Relaxed point defects in SbP2AsGa4 (I-4)

Each is one defect in a periodic cell, named by the atoms that it adds and removes. Nearby atoms may have rearranged, and its site needn't be the most stable one. Unless it was free, the lattice is the bulk crystal's, which may come from another functional.

One Sb vacancy (As6Ga24P12Sb5, charge -1), relaxed in r2SCAN+rVV10:
47
Lattice="2.8291 -8.4874 -5.6325 2.8291 8.4874 -5.6325 8.4874 -2.8291 5.6325" pbc="T T T"
As 5.579 -2.631 -8.677
Ga 4.305 -4.31 -7.216
Ga 6.968 -1.285 -7.152
Ga 4.296 1.279 -7.138
P 5.648 -5.635 -5.743
Sb 8.463 -2.833 -5.676
P 5.638 -0.004 -5.654
P 11.328 0.009 -5.534
Ga 4.382 -7.456 -4.725
Ga 12.575 -3.85 -4.638
Ga 6.93 -4.357 -4.216
Ga 4.387 -1.375 -4.183
Ga 6.915 1.358 -4.208
Ga 4.339 4.367 -4.206
Ga 9.95 -1.298 -4.143
As 2.884 -5.839 -3.002
P 5.656 -8.53 -2.88
P 11.276 -2.79 -2.868
P 5.639 2.86 -2.878
As 8.499 -5.679 -2.818
P 5.676 -2.857 -2.838
As 2.868 0.025 -2.8
As 8.437 0.049 -2.778
As 8.551 5.591 -2.72
Ga 4.17 -4.205 -1.562
Ga 7.157 -7.26 -1.487
Ga 9.842 -4.097 -1.469
Ga 4.219 1.598 -1.5
Ga 7.11 4.037 -1.461
Ga 7.116 -1.558 -1.424
Ga 9.847 1.618 -1.441
Ga 1.555 -1.126 -1.027
Ga 9.854 -10.213 -0.925
Sb 5.702 -5.674 0.006
Sb 11.31 -5.663 -0.013
P 2.876 -2.841 0.002
P 8.501 -2.825 0.012
Sb 5.65 0.006 0.026
Sb 11.306 0.001 -0.019
P 8.473 2.82 0.04
Ga 7.273 -4.2 1.511
Ga 4.177 -1.555 1.524
Ga 9.767 -1.469 1.502
Ga 9.785 -7.084 1.573
Ga 7.249 1.384 1.565
P 8.592 -5.48 3.033
P 8.446 -0.189 3.018

One Sb vacancy (As6Ga24P12Sb5, charge -2, atomic moments summing to 0.6 μB), relaxed in r2SCAN+rVV10:
47
Lattice="2.8291 -8.4874 -5.6325 2.8291 8.4874 -5.6325 8.4874 -2.8291 5.6325" pbc="T T T"
As 5.603 -2.639 -8.681
Ga 4.332 -4.299 -7.226
Ga 6.992 -1.255 -7.181
Ga 4.295 1.281 -7.143
P 5.651 -5.619 -5.745
Sb 8.478 -2.824 -5.694
P 5.642 -0.008 -5.661
P 11.347 -0.014 -5.563
Ga 4.136 -7.317 -4.797
Ga 12.643 -3.923 -4.663
Ga 6.931 -4.342 -4.232
Ga 4.372 -1.359 -4.174
Ga 9.983 -1.31 -4.159
Ga 6.922 1.356 -4.216
Ga 4.366 4.351 -4.206
As 2.866 -5.771 -2.951
P 5.602 -8.463 -2.948
P 11.307 -2.817 -2.891
P 5.651 2.844 -2.862
As 8.507 -5.672 -2.831
P 5.673 -2.854 -2.839
As 2.834 -0.011 -2.761
As 8.44 0.021 -2.795
As 8.614 5.65 -2.649
Ga 7.149 -7.272 -1.514
Ga 4.156 -4.166 -1.525
Ga 9.856 -4.094 -1.47
Ga 4.203 1.579 -1.489
Ga 9.832 1.587 -1.453
Ga 7.147 4.051 -1.474
Ga 7.119 -1.568 -1.425
Ga 1.391 -1.214 -1.025
Ga 10.046 -10.252 -0.732
Sb 5.706 -5.669 -0.004
Sb 11.315 -5.672 -0.014
P 2.886 -2.829 0.029
P 8.505 -2.829 0.017
Sb 5.654 -0.005 0.03
Sb 11.308 -0.008 -0.014
P 8.471 2.795 0.033
Ga 7.251 -4.186 1.521
Ga 9.776 -1.472 1.519
Ga 9.751 -7.098 1.554
Ga 4.172 -1.53 1.558
Ga 7.259 1.378 1.553
P 8.557 -5.538 2.982
P 8.471 -0.16 3.005

One Sb vacancy (As6Ga24P12Sb5, charge -4, atomic moments summing to 0.6 μB), loosely relaxed in r2SCAN+rVV10:
47
Lattice="2.8291 -8.4874 -5.6325 2.8291 8.4874 -5.6325 8.4874 -2.8291 5.6325" pbc="T T T"
As 5.63 -2.724 -8.573
Ga 4.364 -4.356 -7.16
Ga 7.034 -1.302 -7.135
Ga 4.303 1.301 -7.14
P 5.594 -5.725 -5.659
P 5.656 -0.013 -5.662
Sb 2.839 2.848 -5.651
Sb 8.477 -2.863 -5.623
P 11.422 -0.101 -5.609
Ga 4.006 -7.499 -4.632
Ga 12.929 -3.798 -4.613
Ga 6.896 -4.397 -4.2
Ga 4.353 -1.336 -4.174
Ga 10.044 -1.337 -4.16
Ga 6.929 1.353 -4.209
Ga 4.39 4.37 -4.189
P 5.64 -8.481 -2.87
As 2.868 -5.735 -2.933
P 11.335 -2.836 -2.862
As 8.51 -5.696 -2.808
P 5.64 -2.856 -2.828
As 2.807 -0.014 -2.766
As 8.465 0.012 -2.806
P 5.664 2.844 -2.844
As 8.563 5.662 -2.733
Ga 7.188 -7.336 -1.462
Ga 4.065 -4.107 -1.487
Ga 9.862 -4.083 -1.469
Ga 4.174 1.576 -1.483
Ga 9.829 1.613 -1.459
Ga 7.173 4.075 -1.458
Ga 7.113 -1.564 -1.439
Ga 1.072 -1.007 -1.06
Ga 10.277 -10.32 -0.998
Sb 5.672 -5.672 -0.053
Sb 11.31 -5.686 -0.006
P 8.487 -2.83 0.017
P 2.753 -2.723 -0.022
Sb 5.664 0.016 0.026
P 8.558 2.897 0.042
Ga 9.717 -7.133 1.529
Ga 7.188 -4.208 1.482
Ga 4.121 -1.53 1.515
Ga 9.79 -1.448 1.488
Ga 7.316 1.461 1.482
P 8.512 -5.569 2.895
P 8.484 -0.079 2.919

One Ga vacancy (As6Ga23P12Sb6, charge -3), relaxed in r2SCAN+rVV10:
47
Lattice="2.8291 -8.4874 -5.6325 2.8291 8.4874 -5.6325 8.4874 -2.8291 5.6325" pbc="T T T"
As 5.646 -2.791 -8.475
Ga 4.357 1.345 -7.169
Ga 4.384 -4.403 -7.087
Ga 7.093 -1.256 -7.142
P 5.664 -0.009 -5.684
P 5.531 -5.786 -5.622
Sb 8.455 -2.863 -5.601
Sb 2.834 2.816 -5.634
Sb 3.094 -8.225 -5.345
Ga 12.676 -4.212 -4.309
Ga 6.838 -4.414 -4.248
Ga 10.06 -1.364 -4.198
Ga 4.37 -1.349 -4.213
Ga 6.935 1.352 -4.226
Ga 4.385 4.342 -4.178
As 2.929 -5.755 -2.988
P 5.601 -8.43 -2.905
As 8.45 -5.695 -2.823
P 5.63 -2.862 -2.844
P 11.331 -2.841 -2.836
As 2.83 -0.011 -2.807
As 8.481 -0.009 -2.834
P 5.678 2.83 -2.843
Ga 7.104 -7.334 -1.492
Ga 4.065 -4.152 -1.523
Ga 9.837 -4.127 -1.487
Ga 7.097 -1.562 -1.469
Ga 9.835 1.559 -1.458
Ga 7.141 4.119 -1.459
Ga 4.144 1.624 -1.444
Ga 9.939 -9.843 -1.328
Ga 1.388 -1.451 -1.329
Sb 5.661 -5.662 -0.074
P 8.519 -8.479 0.021
Sb 11.295 -5.696 -0.01
P 2.842 -2.811 0.001
P 8.479 -2.841 -0.021
Sb 5.615 -0.009 0.003
P 8.487 2.83 -0.001
Ga 7.188 -4.194 1.449
Ga 9.755 -1.486 1.468
Ga 7.208 1.462 1.459
Ga 9.777 -7.164 1.566
Ga 4.072 -1.472 1.553
P 8.479 -5.615 2.842
As 5.705 -2.824 2.841
P 8.484 -0.003 2.835

One Ga vacancy (As6Ga23P12Sb6, charge -2, atomic moments summing to 0.6 μB), relaxed in r2SCAN+rVV10:
47
Lattice="2.8291 -8.4874 -5.6325 2.8291 8.4874 -5.6325 8.4874 -2.8291 5.6325" pbc="T T T"
As 5.636 -2.805 -8.47
Ga 4.331 1.328 -7.151
Ga 4.375 -4.416 -7.083
Ga 7.047 -1.272 -7.124
P 5.643 -0.009 -5.664
P 5.526 -5.805 -5.61
Sb 8.459 -2.862 -5.604
Sb 2.829 2.83 -5.627
Sb 3.096 -8.207 -5.333
Ga 6.83 -4.414 -4.255
Ga 12.675 -4.206 -4.302
Ga 4.359 -1.357 -4.202
Ga 10.057 -1.362 -4.197
Ga 6.93 1.347 -4.219
Ga 4.387 4.344 -4.175
As 2.903 -5.769 -2.954
P 5.627 -8.483 -2.849
As 8.458 -5.685 -2.834
P 5.633 -2.863 -2.846
P 11.322 -2.844 -2.831
As 2.827 -0.006 -2.803
As 8.48 -0.01 -2.835
P 5.679 2.834 -2.844
Ga 7.12 -7.3 -1.485
Ga 4.094 -4.157 -1.53
Ga 9.836 -4.129 -1.488
Ga 7.105 -1.568 -1.477
Ga 4.139 1.636 -1.458
Ga 9.832 1.557 -1.465
Ga 7.14 4.126 -1.468
Ga 9.936 -9.825 -1.353
Ga 1.394 -1.448 -1.343
Sb 5.661 -5.663 -0.055
P 8.521 -8.484 0.021
Sb 11.299 -5.697 -0.011
P 2.839 -2.819 -0.006
P 8.484 -2.839 -0.023
Sb 5.631 0.012 -0.021
P 8.494 2.842 -0.003
Ga 7.202 -4.19 1.44
Ga 7.216 1.471 1.45
Ga 9.781 -7.163 1.545
Ga 4.096 -1.464 1.497
Ga 9.758 -1.489 1.464
P 8.482 -5.621 2.842
As 5.713 -2.816 2.844
P 8.487 -0.001 2.828

One interstitial P atom (As6Ga24P13Sb6, charge +1), loosely relaxed in r2SCAN+rVV10:
49
Lattice="2.8291 -8.4874 -5.6325 2.8291 8.4874 -5.6325 8.4874 -2.8291 5.6325" pbc="T T T"
As 5.685 -2.858 -8.476
P 8.41 -0.036 -8.442
Ga 4.355 -4.391 -7.107
Ga 6.986 -1.328 -7.065
Ga 4.325 1.237 -7.134
Sb 2.87 2.795 -5.687
P 5.655 -5.612 -5.594
Sb 8.48 -2.874 -5.604
P 5.66 -0.004 -5.65
Sb 8.393 2.854 -5.591
P 5.612 5.667 -5.636
P 8.682 -6.162 -4.676
Ga 4.38 -6.98 -4.18
Ga 12.686 -4.278 -4.201
Ga 10.043 -1.371 -4.209
Ga 4.288 -1.26 -4.225
Ga 6.882 1.346 -4.151
Ga 4.389 4.274 -4.19
Ga 6.704 -4.086 -4.094
P 11.31 -2.862 -2.875
As 2.775 0.042 -2.859
As 8.535 0.039 -2.865
As 2.832 -5.644 -2.838
P 5.642 2.812 -2.781
As 8.474 5.622 -2.82
P 5.513 -2.605 -2.741
As 8.033 -5.516 -2.591
Ga 10.072 1.536 -1.655
Ga 9.779 -9.762 -1.497
Ga 4.135 -4.062 -1.452
Ga 9.812 -4.114 -1.517
Ga 1.474 -1.528 -1.484
Ga 7.202 -1.445 -1.456
Ga 4.099 1.578 -1.485
Ga 7.151 4.038 -1.408
Ga 6.943 -7.314 -1.331
P 8.836 2.865 -0.236
Sb 11.336 -5.656 -0.1
P 8.468 -2.822 -0.056
P 8.474 -8.491 -0.024
Sb 5.506 -0.018 0.038
Ga 7.886 1.426 1.261
Ga 9.835 -7.144 1.357
Ga 7.207 -4.171 1.413
Ga 9.769 -1.501 1.385
Ga 4.031 -1.546 1.531
P 8.61 -5.619 2.664
P 8.564 -0.076 2.829
Sb 8.507 -2.771 5.585

One interstitial P atom (As6Ga24P13Sb6, charge +3), loosely relaxed in r2SCAN+rVV10:
49
Lattice="2.8291 -8.4874 -5.6325 2.8291 8.4874 -5.6325 8.4874 -2.8291 5.6325" pbc="T T T"
As 5.615 -2.852 -8.505
Ga 4.251 -4.445 -7.064
Ga 7.04 -1.227 -7.141
Ga 4.356 1.335 -7.1
Sb 8.442 -2.9 -5.686
P 5.629 -0.024 -5.677
Sb 2.844 -8.476 -5.627
P 5.656 -5.68 -5.649
P 11.303 -0.001 -5.628
Sb 2.809 2.827 -5.562
P 5.668 5.646 -5.616
Ga 9.95 -1.326 -4.263
Ga 6.917 1.333 -4.251
Ga 6.911 -4.341 -4.165
Ga 4.404 -1.38 -4.189
Ga 4.427 -7.006 -4.137
Ga 4.558 4.209 -4.09
Ga 12.382 -3.953 -4.016
As 8.35 -0.107 -2.901
P 5.707 -8.478 -2.823
As 2.853 -5.651 -2.833
As 8.506 -5.654 -2.827
P 5.65 -2.852 -2.82
As 2.887 0.007 -2.843
P 11.132 -2.635 -2.664
P 5.74 2.727 -2.744
Ga 9.806 1.362 -1.712
Ga 7.165 -7.196 -1.461
Ga 4.186 -4.113 -1.457
Ga 1.559 -1.547 -1.501
Ga 7.204 4.108 -1.48
Ga 9.758 -9.787 -1.45
Ga 9.771 -4.129 -1.397
Ga 7.09 -1.618 -1.416
Ga 4.189 1.516 -1.415
Sb 5.669 -5.668 -0.012
Sb 11.322 -5.651 -0.014
P 8.463 -2.847 0.034
Sb 5.691 -0.007 0.019
P 8.595 2.833 0.114
P 10.89 2.788 0.268
Ga 9.791 -7.17 1.433
Ga 7.202 -4.206 1.464
Ga 4.128 -1.483 1.466
Ga 9.726 -1.528 1.502
Ga 7.238 1.426 1.538
P 8.521 -5.669 2.809
As 5.669 -2.853 2.801
P 8.471 -0.074 2.868

One interstitial P atom (As6Ga24P13Sb6, charge -1), loosely relaxed in r2SCAN+rVV10:
49
Lattice="2.8291 -8.4874 -5.6325 2.8291 8.4874 -5.6325 8.4874 -2.8291 5.6325" pbc="T T T"
As 5.607 -2.933 -8.619
Ga 7.025 -1.307 -7.536
Ga 4.126 1.281 -7.405
Ga 4.289 -4.346 -7.106
P 6.076 0.517 -6.559
Sb 2.864 -2.69 -5.697
Sb 8.319 -2.653 -5.676
P 5.613 -5.606 -5.633
Sb 14.086 -2.83 -5.607
Sb 2.938 2.686 -5.589
P 5.663 5.621 -5.627
Sb 8.36 2.636 -5.522
P 6.128 -0.493 -4.691
Ga 9.962 -1.243 -4.272
Ga 4.369 -6.989 -4.209
Ga 12.513 -4.324 -4.203
Ga 6.878 -4.238 -4.171
Ga 4.452 4.219 -4.193
Ga 4.233 -1.4 -3.891
Ga 7.012 1.332 -3.663
P 5.798 -8.498 -3.046
As 2.765 -5.582 -2.96
P 11.129 -2.846 -2.995
As 8.425 -5.63 -2.831
P 11.331 2.818 -2.8
As 8.495 5.64 -2.814
P 5.582 -2.95 -2.66
As 2.704 0.044 -2.691
As 8.7 -0.025 -2.579
P 5.65 2.927 -2.647
Ga 9.823 -9.753 -1.482
Ga 7.074 -7.225 -1.493
Ga 9.764 -4.055 -1.488
Ga 7.169 -1.61 -1.461
Ga 4.119 -4.266 -1.37
Ga 1.424 -1.577 -1.378
Ga 4.132 1.599 -1.411
Ga 10.007 1.538 -1.294
Ga 7.101 4.235 -1.313
P 8.488 -8.438 -0.063
Sb 5.706 0.013 -0.096
P 8.477 2.817 -0.029
P 8.437 -2.878 0.059
Ga 9.775 -7.023 1.337
Ga 4.233 -1.518 1.339
Ga 7.17 1.508 1.443
Ga 7.139 -4.281 1.459
Ga 9.71 -1.487 1.477
P 8.454 0.035 2.801

One interstitial P atom (As6Ga24P13Sb6, charge -3), loosely relaxed in r2SCAN+rVV10:
49
Lattice="2.8291 -8.4874 -5.6325 2.8291 8.4874 -5.6325 8.4874 -2.8291 5.6325" pbc="T T T"
Sb 5.641 -0.261 -11.042
As 5.668 2.804 -8.436
As 6.205 -2.822 -7.966
Ga 3.898 -4.717 -7.176
Ga 7.36 -1.038 -7.012
Ga 4.257 1.432 -6.889
P 5.582 -5.661 -5.764
P 5.72 0.025 -5.668
Sb 8.613 -2.821 -5.625
P 11.367 -0.092 -5.624
Ga 6.891 -4.273 -4.309
Ga 4.423 -1.389 -4.266
Ga 4.391 -7.013 -4.241
Ga 6.966 1.308 -4.184
Ga 4.379 4.472 -4.176
Ga 10.163 -1.448 -4.112
Ga 12.918 -4.464 -3.587
P 5.518 2.755 -3.026
As 8.332 5.6 -2.962
P 5.839 -8.33 -2.882
As 8.501 -5.553 -2.931
P 5.68 -2.831 -2.874
As 2.828 -0.079 -2.903
As 8.538 -0.05 -2.867
P 11.301 2.786 -2.849
P 11.461 -2.795 -2.674
Ga 6.909 4.075 -1.761
Ga 4.129 1.524 -1.559
Ga 7.331 -7.168 -1.496
Ga 4.233 -4.125 -1.508
Ga 9.863 -4.088 -1.496
Ga 1.469 -1.591 -1.481
Ga 7.146 -1.534 -1.493
Ga 9.688 1.651 -1.483
Ga 9.681 -10.232 -1.268
P 8.425 3.213 -0.38
P 8.475 -2.858 -0.056
P 2.906 -2.817 -0.078
Sb 5.751 0.136 -0.064
Sb 5.706 -5.712 -0.046
Sb 11.295 -5.715 -0.043
Sb 11.134 0.18 0.147
Ga 7.298 1.854 1.203
Ga 4.173 -1.363 1.334
Ga 7.2 -4.19 1.427
Ga 9.779 -7.163 1.46
Ga 9.654 -1.546 1.532
P 9.41 1.882 2.003
P 8.137 -0.543 2.964

One interstitial P atom (As6Ga24P13Sb6, charge +2, atomic moments summing to 0.5 μB), loosely relaxed in r2SCAN+rVV10:
49
Lattice="2.8291 -8.4874 -5.6325 2.8291 8.4874 -5.6325 8.4874 -2.8291 5.6325" pbc="T T T"
As 5.627 -2.859 -8.452
Ga 4.275 -4.428 -7.063
Ga 7.045 -1.231 -7.119
Ga 4.385 1.345 -7.143
Sb 8.486 -2.883 -5.69
P 5.624 -0.008 -5.674
Sb 2.824 -8.457 -5.615
P 5.672 -5.657 -5.642
Sb 2.81 2.761 -5.54
Ga 9.991 -1.321 -4.258
Ga 4.404 -6.989 -4.181
Ga 6.936 -4.309 -4.182
Ga 4.372 -1.347 -4.173
Ga 6.919 1.342 -4.24
Ga 4.595 4.224 -4.094
Ga 12.47 -4.004 -4.01
As 2.858 -5.612 -2.86
As 8.381 -0.091 -2.909
P 5.678 -8.47 -2.841
As 8.493 -5.636 -2.816
P 5.662 -2.825 -2.839
As 2.827 -0.032 -2.783
P 11.176 -2.649 -2.698
P 5.742 2.732 -2.736
Ga 9.805 1.44 -1.758
Ga 7.139 -7.193 -1.472
Ga 4.202 -4.09 -1.475
Ga 7.233 4.093 -1.47
Ga 9.803 -9.774 -1.437
Ga 9.791 -4.099 -1.415
Ga 1.445 -1.598 -1.411
Ga 7.101 -1.588 -1.429
Ga 4.169 1.514 -1.423
P 8.472 -8.474 -0.023
Sb 5.654 -5.66 -0.026
Sb 11.332 -5.634 -0.034
P 2.862 -2.848 0.008
P 8.466 -2.827 0.019
Sb 5.677 -0.005 0.019
P 8.568 2.794 0.137
P 10.758 2.421 0.415
Ga 9.789 -7.143 1.386
Ga 7.202 -4.193 1.431
Ga 4.125 -1.486 1.469
Ga 9.703 -1.543 1.546
Ga 7.206 1.443 1.533
P 8.523 -5.665 2.744
As 5.689 -2.843 2.805
P 8.468 -0.033 2.862

One interstitial P atom (As6Ga24P13Sb6, charge -2, atomic moments summing to 0.5 μB), loosely relaxed in r2SCAN+rVV10:
49
Lattice="2.8291 -8.4874 -5.6325 2.8291 8.4874 -5.6325 8.4874 -2.8291 5.6325" pbc="T T T"
Sb 5.656 -0.14 -11.139
As 6.481 -3.229 -7.982
Ga 3.856 -4.601 -7.092
Ga 7.154 -1.112 -7.149
Ga 4.264 1.37 -7.018
P 5.572 -5.606 -5.754
P 5.666 -0.003 -5.707
Sb 8.541 -2.779 -5.645
P 11.324 -0.033 -5.63
Ga 6.914 -4.294 -4.275
Ga 4.642 4.279 -4.29
Ga 4.41 -6.969 -4.226
Ga 12.344 -4.273 -4.158
Ga 4.396 -1.356 -4.23
Ga 7.009 1.251 -4.233
Ga 10.059 -1.342 -4.14
P 5.68 2.656 -2.955
P 5.763 -8.381 -2.885
As 8.511 -5.613 -2.913
P 5.682 -2.821 -2.899
As 2.801 -0.034 -2.875
As 8.363 5.565 -2.865
As 2.832 -5.66 -2.831
As 8.51 -0.019 -2.82
P 11.274 2.808 -2.824
P 11.289 -2.75 -2.748
Ga 6.966 4.034 -1.585
Ga 7.25 -7.171 -1.504
Ga 4.245 -4.105 -1.544
Ga 9.774 -4.074 -1.476
Ga 1.464 -1.581 -1.48
Ga 7.088 -1.52 -1.469
Ga 4.109 1.57 -1.538
Ga 9.695 -10.047 -1.351
Ga 9.771 1.605 -1.443
Sb 5.691 -5.692 -0.062
P 2.947 -2.797 -0.113
P 8.353 2.924 -0.146
Sb 11.224 -5.643 0.01
P 8.432 -2.817 -0.024
Sb 5.683 0.119 -0.038
Sb 11.256 0.114 0.098
Ga 7.183 -4.185 1.445
Ga 4.166 -1.411 1.387
Ga 9.737 -7.146 1.482
Ga 9.705 -1.511 1.483
Ga 7.364 1.519 1.518
P 10.12 2.171 2.243
P 8.187 -0.342 2.834

One interstitial As atom (As7Ga24P12Sb6, charge +1), loosely relaxed in r2SCAN+rVV10:
49
Lattice="2.8291 -8.4874 -5.6325 2.8291 8.4874 -5.6325 8.4874 -2.8291 5.6325" pbc="T T T"
As 5.682 -2.858 -8.481
P 8.417 -0.04 -8.447
Ga 4.36 -4.388 -7.106
Ga 6.982 -1.325 -7.074
Ga 4.325 1.232 -7.139
P 5.66 -0.003 -5.651
Sb 2.871 2.788 -5.693
P 5.645 -5.607 -5.587
Sb 8.482 -2.868 -5.61
Sb 8.377 2.854 -5.577
P 5.608 5.662 -5.637
As 8.705 -6.077 -4.67
Ga 4.376 -6.986 -4.177
Ga 12.672 -4.293 -4.21
Ga 10.047 -1.373 -4.21
Ga 4.281 -1.252 -4.227
Ga 4.385 4.27 -4.193
Ga 6.682 -4.069 -4.087
Ga 6.873 1.345 -4.141
P 11.306 -2.871 -2.876
As 2.777 0.043 -2.853
As 8.535 0.032 -2.872
As 2.83 -5.647 -2.842
P 5.637 2.815 -2.778
As 8.482 5.623 -2.832
P 5.497 -2.596 -2.743
As 7.977 -5.45 -2.499
Ga 10.084 1.528 -1.675
Ga 9.781 -9.77 -1.495
Ga 4.131 -4.066 -1.453
Ga 9.807 -4.097 -1.493
Ga 1.474 -1.533 -1.487
Ga 7.203 -1.458 -1.47
Ga 4.096 1.579 -1.474
Ga 7.166 4.047 -1.431
Ga 6.928 -7.319 -1.315
P 8.841 2.843 -0.255
Sb 11.338 -5.654 -0.106
P 8.474 -8.496 -0.029
P 8.469 -2.807 -0.042
Sb 5.528 -0.038 0.019
Ga 9.842 -7.149 1.344
Ga 7.928 1.375 1.253
Ga 7.213 -4.176 1.406
Ga 9.775 -1.501 1.395
Ga 4.037 -1.546 1.516
P 8.62 -5.624 2.651
P 8.583 -0.094 2.849
Sb 8.503 -2.783 5.588

One interstitial As atom (As7Ga24P12Sb6, charge +3), loosely relaxed in r2SCAN+rVV10:
49
Lattice="2.8291 -8.4874 -5.6325 2.8291 8.4874 -5.6325 8.4874 -2.8291 5.6325" pbc="T T T"
Sb 5.668 -0.052 -11.179
As 5.743 -2.766 -8.451
As 5.624 2.838 -8.405
P 8.584 -0.089 -8.314
Ga 4.435 -4.294 -7.11
Ga 7.028 -1.282 -6.982
Ga 4.26 1.234 -7.005
P 5.652 -5.666 -5.555
Sb 2.836 -2.766 -5.572
Sb 8.51 -2.829 -5.555
P 5.67 0.01 -5.588
Sb 8.473 2.768 -5.617
Sb 2.841 2.859 -5.589
P 5.66 5.632 -5.626
P 11.401 0.012 -5.501
Ga 6.949 -4.303 -4.102
Ga 12.542 -4.327 -4.086
Ga 10.062 -1.378 -4.064
Ga 4.449 -1.333 -4.097
Ga 6.926 1.344 -4.101
Ga 4.422 4.296 -4.138
Ga 4.541 -7.131 -4.02
As 8.357 5.545 -2.867
As 8.496 -5.67 -2.774
P 5.706 -2.806 -2.768
As 2.868 0.011 -2.787
As 8.511 0.02 -2.77
P 5.648 2.823 -2.757
P 11.303 -2.864 -2.723
P 11.175 2.998 -2.636
Ga 9.783 -9.965 -1.658
Ga 7.218 -7.206 -1.408
Ga 4.243 -4.07 -1.441
Ga 9.766 -4.1 -1.417
Ga 1.562 -1.523 -1.436
Ga 7.167 -1.524 -1.409
Ga 4.184 1.551 -1.4
Ga 9.784 1.552 -1.354
Ga 7.089 4.059 -1.358
Sb 5.674 0.003 0.047
P 8.481 -2.815 0.054
P 8.467 2.824 0.084
As 11.078 -8.51 0.182
Ga 7.158 -4.16 1.431
Ga 4.091 -1.484 1.435
Ga 9.809 -1.507 1.478
Ga 7.203 1.471 1.521
Ga 9.586 -6.858 1.669
P 8.538 0.003 2.867

One interstitial As atom (As7Ga24P12Sb6, charge -1), loosely relaxed in r2SCAN+rVV10:
49
Lattice="2.8291 -8.4874 -5.6325 2.8291 8.4874 -5.6325 8.4874 -2.8291 5.6325" pbc="T T T"
As 6.638 -3.253 -7.922
Ga 7.214 -1.118 -7.102
Ga 3.878 -4.548 -7.044
Ga 4.307 1.345 -7.02
P 5.581 -5.598 -5.746
P 5.687 -0.026 -5.696
Sb 8.608 -2.778 -5.606
P 11.308 -0.016 -5.639
Sb 2.822 2.925 -5.558
Ga 4.391 -6.976 -4.25
Ga 6.94 -4.271 -4.294
Ga 4.681 4.254 -4.284
Ga 12.327 -4.199 -4.196
Ga 4.386 -1.359 -4.237
Ga 7.019 1.222 -4.221
Ga 10.095 -1.319 -4.109
As 1.745 5.038 -3.413
P 5.751 -8.387 -2.899
As 8.487 -5.614 -2.872
P 5.686 -2.825 -2.899
As 2.783 -0.025 -2.875
P 5.709 2.632 -2.938
As 8.366 5.541 -2.86
As 2.829 -5.666 -2.845
As 8.528 -0.023 -2.804
P 11.241 2.808 -2.822
P 11.299 -2.739 -2.726
Ga 4.229 -4.105 -1.562
Ga 6.987 4.004 -1.55
Ga 7.203 -7.172 -1.488
Ga 9.783 -4.063 -1.467
Ga 1.444 -1.586 -1.497
Ga 7.106 -1.535 -1.488
Ga 4.098 1.577 -1.549
Ga 9.669 -9.976 -1.42
Ga 9.776 1.589 -1.411
Sb 5.648 -5.688 -0.061
P 2.921 -2.811 -0.134
Sb 5.605 0.037 -0.081
P 8.335 2.863 -0.07
Sb 11.2 -5.634 0.04
P 8.425 -2.811 -0.015
Sb 11.29 5.569 0.048
Ga 7.166 -4.198 1.422
Ga 4.117 -1.468 1.402
Ga 7.168 1.457 1.44
Ga 9.709 -7.15 1.491
Ga 9.706 -1.464 1.451
P 8.197 -0.221 2.82

One interstitial As atom (As7Ga24P12Sb6, charge -3), relaxed in r2SCAN+rVV10:
49
Lattice="2.8291 -8.4874 -5.6325 2.8291 8.4874 -5.6325 8.4874 -2.8291 5.6325" pbc="T T T"
Sb 5.632 -0.252 -11.024
As 5.666 2.819 -8.433
As 6.206 -2.828 -7.935
Ga 3.88 -4.769 -7.109
Ga 7.365 -1.037 -6.998
Ga 4.279 1.446 -6.879
P 5.597 -5.659 -5.734
P 5.722 0.026 -5.661
Sb 8.613 -2.812 -5.608
P 11.363 -0.078 -5.611
Ga 6.871 -4.236 -4.287
Ga 4.409 -1.37 -4.256
Ga 4.386 -7.005 -4.23
Ga 6.954 1.317 -4.176
Ga 4.363 4.484 -4.171
Ga 10.16 -1.43 -4.095
Ga 12.948 -4.421 -3.526
P 5.494 2.757 -3.028
As 8.312 5.615 -2.963
P 5.83 -8.318 -2.866
As 8.47 -5.514 -2.92
P 5.661 -2.803 -2.857
As 2.809 -0.074 -2.898
As 8.527 -0.037 -2.859
P 11.285 2.799 -2.839
P 11.459 -2.767 -2.652
Ga 6.879 4.089 -1.777
Ga 4.112 1.523 -1.558
Ga 7.332 -7.161 -1.49
Ga 4.224 -4.112 -1.494
Ga 9.862 -4.075 -1.487
Ga 1.455 -1.586 -1.469
Ga 7.142 -1.519 -1.481
Ga 9.68 1.654 -1.473
Ga 9.652 -10.247 -1.244
P 8.425 3.261 -0.407
P 2.896 -2.804 -0.067
Sb 5.731 0.143 -0.061
Sb 5.701 -5.708 -0.041
Sb 11.295 -5.708 -0.038
P 8.462 -2.852 -0.048
Sb 11.142 0.177 0.141
Ga 7.198 1.96 1.118
Ga 4.157 -1.345 1.348
Ga 7.184 -4.178 1.438
Ga 9.774 -7.143 1.471
Ga 9.648 -1.541 1.536
As 9.368 1.856 1.986
P 8.145 -0.581 3.006
